Relaxed structures: Fm-3m NdSb(100) on Pm-3m Sr3BiN(100)

5 cells of NdSb(100) on 4 of Sr3BiN(100), with [031] along [001]; the film is strained by +3.2% and +3.2% in the plane and −0.6% along its normal. The learned potential PET-MAD placed the film on the substrate, for up to three pairs of terminations. DFT then relaxed up to 6 Å on each side of the interface, with the rest of the substrate held and the rest of the film rigid, and the same atoms of each slab alone.

The interface (20 Bi, 20 N, 20 Nd, 20 Sb and 60 Sr atoms), relaxed in r2SCAN+rVV10:
140
Lattice="0 10.4183 0 -10.4183 0 0 0 0 51.84" pbc="T T F"
Sr -3.163 0.001 6.651
N -2.515 2.593 6.74
Sr -3.163 5.21 6.651
N -2.515 7.802 6.74
Sr -0.294 2.605 6.771
Sr -0.294 7.814 6.771
Bi -10.411 5.207 9.097
Bi -10.411 10.416 9.097
Sr -2.956 2.603 9.177
Sr -2.956 7.812 9.177
Sr -7.599 2.603 9.261
Sr -7.599 7.812 9.261
Bi -5.247 5.207 9.422
Bi -5.247 10.416 9.422
N -7.813 2.603 11.716
Sr -0.031 2.604 11.682
N -7.813 7.812 11.716
Sr -0.031 7.813 11.682
Sr -7.842 0 11.789
Sr -2.582 0 11.781
Sr -7.842 5.209 11.789
Sr -2.582 5.209 11.781
Sr -5.191 2.604 11.912
N -2.599 2.602 11.851
Sr -5.191 7.813 11.912
N -2.599 7.811 11.851
Bi -5.209 0 14.4
Bi 0 0 14.4
Sr -7.814 2.605 14.4
Sr -2.605 2.605 14.4
Bi -5.209 5.209 14.4
Bi 0 5.209 14.4
Sr -7.814 7.814 14.4
Sr -2.605 7.814 14.4
Sr -7.814 0 17.004
Sr -2.605 0 17.004
N -7.814 2.605 17.004
Sr -5.209 2.605 17.004
N -2.605 2.605 17.004
Sr 0 2.605 17.004
Sr -7.814 5.209 17.004
Sr -2.605 5.209 17.004
N -7.814 7.814 17.004
Sr -5.209 7.814 17.004
N -2.605 7.814 17.004
Sr 0 7.814 17.004
Bi -5.209 0 19.609
Bi 0 0 19.609
Sr -7.814 2.605 19.609
Sr -2.605 2.605 19.609
Bi -5.209 5.209 19.609
Bi 0 5.209 19.609
Sr -7.814 7.814 19.609
Sr -2.605 7.814 19.609
Sr -7.814 0 22.213
Sr -2.605 0 22.213
N -7.814 2.605 22.213
Sr -5.209 2.605 22.213
N -2.605 2.605 22.213
Sr 0 2.605 22.213
Sr -7.814 5.209 22.213
Sr -2.605 5.209 22.213
N -7.814 7.814 22.213
Sr -5.209 7.814 22.213
N -2.605 7.814 22.213
Sr 0 7.814 22.213
Bi -5.209 0 24.818
Bi 0 0 24.818
Sr -7.814 2.605 24.818
Sr -2.605 2.605 24.818
Bi -5.209 5.209 24.818
Bi 0 5.209 24.818
Sr -7.814 7.814 24.818
Sr -2.605 7.814 24.818
Sr -10.396 2.605 27.283
Sr -0.008 7.816 27.311
N -7.783 2.606 27.42
Sr -7.794 5.25 27.399
Sr -2.644 5.232 27.419
N -7.848 7.817 27.431
Sr -7.81 10.389 27.447
Sr -2.619 10.405 27.443
Sr -5.2 2.598 27.465
N -2.594 2.593 27.477
N -2.61 7.83 27.548
Sr -5.259 7.827 27.612
Bi -0.048 5.167 29.685
Bi -0.004 0.077 29.826
Sr -2.318 2.617 29.896
Sr -7.913 2.657 29.866
Bi -5.209 5.189 29.963
Sr -2.393 7.83 30.038
Sr -8.309 7.801 30.121
Bi -5.286 10.377 30.162
Sr -5.064 2.726 32.332
Sr -8.142 0.358 32.474
Sr -8.614 4.917 32.467
Sr -5.731 7.492 32.455
N -8.113 7.473 32.709
N -7.341 2.74 32.909
Nd -8.845 7.497 34.837
Nd -7.15 3.034 35.175
Sb -1.786 8.431 35.205
Sb -10.195 4.205 35.298
Sb -3.813 2.151 35.355
Sb -5.802 6.26 35.389
Sb -7.979 0.005 35.562
Nd -0.776 1.098 35.573
Nd -2.752 5.321 35.562
Nd -4.777 9.467 35.674
Nd -10.018 4.284 38.541
Nd -1.657 8.376 38.548
Nd -8.002 0.052 38.649
Sb -0.708 1.113 38.615
Nd -3.87 2.186 38.592
Sb -6.962 3.186 38.593
Sb -2.77 5.284 38.615
Nd -5.972 6.269 38.572
Sb -9.018 7.349 38.555
Sb -4.845 9.441 38.661
Sb -7.987 0.066 41.743
Sb -3.819 2.15 41.743
Sb -10.07 4.234 41.743
Sb -5.903 6.317 41.743
Sb -1.736 8.401 41.743
Nd -0.688 1.107 41.777
Nd -6.939 3.191 41.777
Nd -2.772 5.275 41.777
Nd -9.023 7.358 41.777
Nd -4.856 9.442 41.777
Nd -7.984 0.07 44.892
Nd -3.817 2.154 44.892
Nd -10.068 4.237 44.892
Nd -5.9 6.321 44.892
Nd -1.733 8.405 44.892
Sb -0.69 1.108 45.057
Sb -6.941 3.192 45.057
Sb -2.774 5.275 45.057
Sb -9.025 7.359 45.057
Sb -4.857 9.443 45.057

The strained slab of Fm-3m NdSb(100) alone (20 Nd and 20 Sb atoms), relaxed in r2SCAN+rVV10:
40
Lattice="0 10.4183 0 -10.4183 0 0 0 0 23.04" pbc="T T F"
Sb -7.998 0.071 6.751
Sb -3.831 2.155 6.751
Sb -10.082 4.238 6.751
Sb -5.915 6.322 6.751
Sb -1.748 8.405 6.751
Nd -0.706 1.113 6.926
Nd -6.957 3.197 6.926
Nd -2.789 5.28 6.926
Nd -9.04 7.364 6.926
Nd -4.873 9.448 6.926
Nd -7.998 0.069 9.953
Sb -0.705 1.111 10.004
Nd -3.83 2.152 9.953
Sb -6.956 3.194 10.004
Nd -10.082 4.236 9.953
Sb -2.789 5.278 10.004
Nd -5.914 6.32 9.953
Sb -9.04 7.362 10.004
Nd -1.747 8.403 9.953
Sb -4.872 9.445 10.004
Sb -8.001 0.066 13.13
Sb -3.833 2.149 13.13
Sb -10.084 4.233 13.13
Sb -5.917 6.316 13.13
Sb -1.75 8.4 13.13
Nd -0.702 1.107 13.164
Nd -6.953 3.19 13.164
Nd -2.786 5.274 13.164
Nd -9.037 7.358 13.164
Nd -4.87 9.441 13.164
Nd -7.998 0.069 16.279
Nd -3.83 2.153 16.279
Nd -10.082 4.237 16.279
Nd -5.914 6.32 16.279
Nd -1.747 8.404 16.279
Sb -0.704 1.107 16.444
Sb -6.955 3.191 16.444
Sb -2.788 5.275 16.444
Sb -9.039 7.358 16.444
Sb -4.872 9.442 16.444
